Relaxed crystal structures

Ge2SeBr2 (R-3m), relaxed in r2SCAN+rVV10:
{"group": "R-3m", "cell": {"a": 3.97, "c": 28.719}, "sites": [["Se", "3a", 0, 0, 0], ["Ge", "6c", 0, 0, 0.3897], ["Br", "6c", 0, 0, 0.2202]]}

Ge3Se2Br2 (Cm), relaxed in r2SCAN+rVV10:
{"group": "Cm", "cell": {"a": 7.158, "b": 3.958, "c": 12.851, "beta": 99.35}, "sites": [["Ge", "2a", 0.038, 0, 0.007], ["Ge", "2a", 0.4408, 0, 0.2595], ["Ge", "2a", 0.615, 0, 0.7543], ["Se", "2a", 0.6971, 0, 0.134], ["Se", "2a", 0.2823, 0, 0.8795], ["Br", "2a", 0.1009, 0, 0.3867], ["Br", "2a", 0.8491, 0, 0.6254]]}

Ge3Se2Br2 (Cm), relaxed in r2SCAN+rVV10:
{"group": "Cm", "cell": {"a": 13.549, "b": 3.96, "c": 6.986, "beta": 96.95}, "sites": [["Ge", "2a", 0.5075, 0, 0.4725], ["Ge", "2a", 0.2362, 0, 0.6696], ["Ge", "2a", 0.754, 0, 0.2276], ["Se", "2a", 0.1168, 0, 0.3471], ["Se", "2a", 0.8493, 0, 0.5598], ["Br", "2a", 0.3688, 0, 0.0877], ["Br", "2a", 0.5903, 0, 0.8195]]}

Ge3Se2Br2 (C2/c), relaxed in r2SCAN+rVV10:
{"group": "C2/c", "cell": {"a": 12.846, "b": 4.115, "c": 13.769, "beta": 96.08}, "sites": [["Ge", "4e", 0, 0.1608, 0.25], ["Ge", "8f", 0.2421, 0.3419, 0.8704], ["Se", "8f", 0.1371, 0.2747, 0.7036], ["Br", "8f", 0.1033, 0.2441, 0.4353]]}

Sn3Se2Br2 (P21/m), relaxed in r2SCAN+rVV10:
{"group": "P2_1/m", "cell": {"a": 8.536, "b": 4.198, "c": 12.2, "beta": 108.54}, "sites": [["Sn", "2e", 0.0004, 0.25, 0.2799], ["Sn", "2e", 0.2357, 0.25, 0.0125], ["Sn", "2e", 0.4853, 0.25, 0.7631], ["Se", "2e", 0.0713, 0.75, 0.1427], ["Se", "2e", 0.3167, 0.75, 0.8812], ["Br", "2e", 0.8141, 0.75, 0.3996], ["Br", "2e", 0.5737, 0.75, 0.6352]]}

Sn3Se2Br2 (P21/m), relaxed in r2SCAN:
{"group": "P2_1/m", "cell": {"a": 8.658, "b": 4.233, "c": 12.53, "beta": 108.44}, "sites": [["Sn", "2e", -0.0013, 0.25, 0.2727], ["Sn", "2e", 0.2339, 0.25, 0.009], ["Sn", "2e", 0.479, 0.25, 0.7613], ["Se", "2e", 0.0695, 0.75, 0.1406], ["Se", "2e", 0.314, 0.75, 0.8822], ["Br", "2e", 0.8159, 0.75, 0.3938], ["Br", "2e", 0.5698, 0.75, 0.6399]]}

Ge7Se6Br2 (R3m), relaxed in r2SCAN+rVV10:
{"group": "R3m", "cell": {"a": 7.824, "c": 22.44}, "sites": [["Ge", "3a", 0, 0, 0.514], ["Ge", "9b", 0.5115, 0.4885, -0.0132], ["Ge", "9b", 0.5071, 0.4929, 0.4918], ["Se", "9b", 0.4955, 0.5045, 0.2649], ["Se", "9b", 0.4978, 0.5022, 0.7724], ["Br", "3a", 0, 0, 0.2454], ["Br", "3a", 0, 0, 0.7455]]}

Ge2SeBr2 (Cm), relaxed in r2SCAN+rVV10:
{"group": "Cm", "cell": {"a": 7.105, "b": 3.962, "c": 9.838, "beta": 105.05}, "sites": [["Se", "2a", 0, 0, 0], ["Ge", "2a", 0.3559, 0, 0.169], ["Ge", "2a", 0.5692, 0, 0.8305], ["Br", "2a", 0.7908, 0, 0.339], ["Br", "2a", 0.2292, 0, 0.6592]]}

Ge3Se2Br2 (Pc), relaxed in r2SCAN+rVV10:
{"group": "Pc", "cell": {"a": 12.858, "b": 3.97, "c": 7.148, "beta": 99.45}, "sites": [["Ge", "2a", 0.9923, 0.2609, 0.018], ["Ge", "2a", 0.2449, 0.2741, 0.4193], ["Ge", "2a", 0.7398, 0.249, 0.5961], ["Se", "2a", 0.1195, 0.7391, 0.1774], ["Se", "2a", 0.8651, 0.7407, 0.7634], ["Br", "2a", 0.3724, 0.7392, 0.5816], ["Br", "2a", 0.6114, 0.7461, 0.331]]}

Ge3Se2Br2 (P21), relaxed in r2SCAN:
{"group": "P2_1", "cell": {"a": 8.015, "b": 4.569, "c": 12.105, "beta": 113.64}, "sites": [["Ge", "2a", 0.1846, -0.0218, 0.2202], ["Ge", "2a", 0.3101, 0.4885, 1.021], ["Ge", "2a", 0.2075, 0, 0.7339], ["Se", "2a", 0.079, 0.1107, 0.8898], ["Se", "2a", 0.5636, 0.1162, 0.135], ["Br", "2a", -0.0508, 0.6209, 0.6203], ["Br", "2a", 0.4035, 0.6387, 0.3545]]}

Ge3Se2Br2 (P21), relaxed in r2SCAN+rVV10:
{"group": "P2_1", "cell": {"a": 6.921, "b": 4.158, "c": 12.967, "beta": 101.95}, "sites": [["Ge", "2a", 0.1671, 0, 0.2601], ["Ge", "2a", 0.2603, 0.4857, 0.9924], ["Ge", "2a", 0.3196, 0.0039, 0.7532], ["Se", "2a", 0.0491, 0.0727, 0.8689], ["Se", "2a", 0.4698, 0.0695, 0.1242], ["Br", "2a", 0.1095, 0.5873, 0.6217], ["Br", "2a", 0.3647, 0.6028, 0.3848]]}
